Relaxed structures from a DFT study of Fe on Co's site in CoSi (P213)

They can include metastable forms and reference structures, such as a clean host or a free molecule. Learned potentials proposed many of the starting structures, and made any amorphous part.

A periodic cell (Co63FeSi64, net moment 2.1 μB), relaxed in r2SCAN:
128
Lattice="0 8.764 8.764 8.764 0 8.764 8.764 8.764 0" pbc="T T T"
Fe 0.615 0.615 0.615
Co 5.02 5.021 0.638
Co 3.743 2.828 1.547
Co 8.138 7.212 1.577
Co 1.547 3.743 2.828
Co 5.931 3.742 2.829
Co 5.932 8.12 2.833
Co 10.313 8.126 2.814
Si 5.064 5.884 2.875
Si 9.447 10.268 2.882
Co 2.828 1.547 3.743
Si 3.695 3.695 3.695
Co 2.829 5.931 3.742
Co 7.208 5.939 3.735
Si 8.072 8.086 3.708
Co 7.205 10.321 3.748
Co 5.021 0.638 5.02
Co 0.638 5.02 5.021
Co 5.023 5.023 5.023
Co 9.402 5.021 5.021
Co 5.021 9.402 5.021
Co 9.404 9.403 5.022
Si 5.884 2.875 5.064
Si 5.886 7.258 5.07
Si 10.268 7.257 5.074
Si 10.27 11.64 5.067
Co 3.742 2.829 5.931
Co 8.12 2.833 5.932
Si 2.875 5.064 5.884
Si 7.258 5.07 5.886
Co 3.735 7.208 5.939
Co 8.123 7.212 5.934
Co 12.508 7.213 5.935
Si 7.259 9.45 5.891
Si 11.641 9.448 5.888
Co 8.125 11.594 5.935
Co 5.939 3.735 7.208
Co 10.321 3.748 7.205
Co 1.577 8.138 7.212
Co 5.934 8.123 7.212
Co 10.316 8.126 7.214
Co 14.701 8.13 7.211
Co 5.935 12.508 7.213
Co 10.316 12.504 7.211
Si 5.07 5.886 7.258
Si 9.45 5.891 7.259
Si 5.074 10.268 7.257
Si 9.45 10.27 7.26
Si 13.826 10.267 7.257
Si 9.451 14.645 7.257
Co 7.212 1.577 8.138
Si 8.086 3.708 8.072
Co 2.833 5.932 8.12
Co 7.212 5.934 8.123
Co 11.594 5.935 8.125
Si 3.708 8.072 8.086
Si 8.08 8.08 8.08
Si 12.459 8.079 8.08
Co 2.814 10.313 8.126
Co 7.214 10.316 8.126
Co 11.595 10.316 8.125
Si 8.08 12.459 8.079
Si 12.46 12.459 8.076
Co 7.211 14.701 8.13
Si 10.268 2.882 9.447
Co 5.021 5.021 9.402
Co 9.403 5.022 9.404
Si 5.891 7.259 9.45
Si 10.27 7.26 9.45
Co 5.022 9.404 9.403
Co 9.403 9.403 9.403
Co 13.784 9.4 9.404
Si 5.888 11.641 9.448
Si 10.27 11.639 9.449
Co 9.404 13.784 9.4
Si 10.279 16.014 9.448
Si 14.645 7.257 9.451
Si 14.64 11.641 9.452
Co 8.126 2.814 10.313
Si 7.257 5.074 10.268
Si 11.64 5.067 10.27
Co 3.748 7.205 10.321
Co 8.126 7.214 10.316
Co 12.504 7.211 10.316
Si 2.882 9.447 10.268
Si 7.26 9.45 10.27
Si 11.639 9.449 10.27
Si 16.014 9.448 10.279
Co 8.125 11.595 10.316
Co 12.506 11.594 10.318
Si 7.257 13.826 10.267
Si 11.641 13.829 10.269
Si 9.448 5.888 11.641
Co 5.935 8.125 11.594
Co 10.316 8.125 11.595
Si 5.067 10.27 11.64
Si 9.449 10.27 11.639
Si 13.829 10.269 11.641
Co 10.318 12.506 11.594
Co 14.707 12.506 11.59
Si 9.452 14.64 11.641
Si 13.835 14.65 11.641
Co 7.213 5.935 12.508
Si 8.079 8.08 12.459
Si 12.459 8.076 12.46
Co 7.211 10.316 12.504
Co 11.594 10.318 12.506
Si 8.076 12.46 12.459
Si 12.461 12.461 12.461
Si 16.842 12.461 12.465
Co 11.59 14.707 12.506
Si 12.465 16.842 12.461
Si 10.267 7.257 13.826
Co 9.4 9.404 13.784
Si 10.269 11.641 13.829
Si 14.65 11.641 13.835
Co 13.784 13.784 13.784
Si 14.652 16.022 13.831
Si 7.257 9.451 14.645
Si 11.641 9.452 14.64
Co 8.13 7.211 14.701
Co 12.506 11.59 14.707
Si 11.641 13.835 14.65
Si 16.022 13.831 14.652
Si 9.448 10.279 16.014
Si 13.831 14.652 16.022
Si 12.461 12.465 16.842
Si 16.834 16.834 16.834
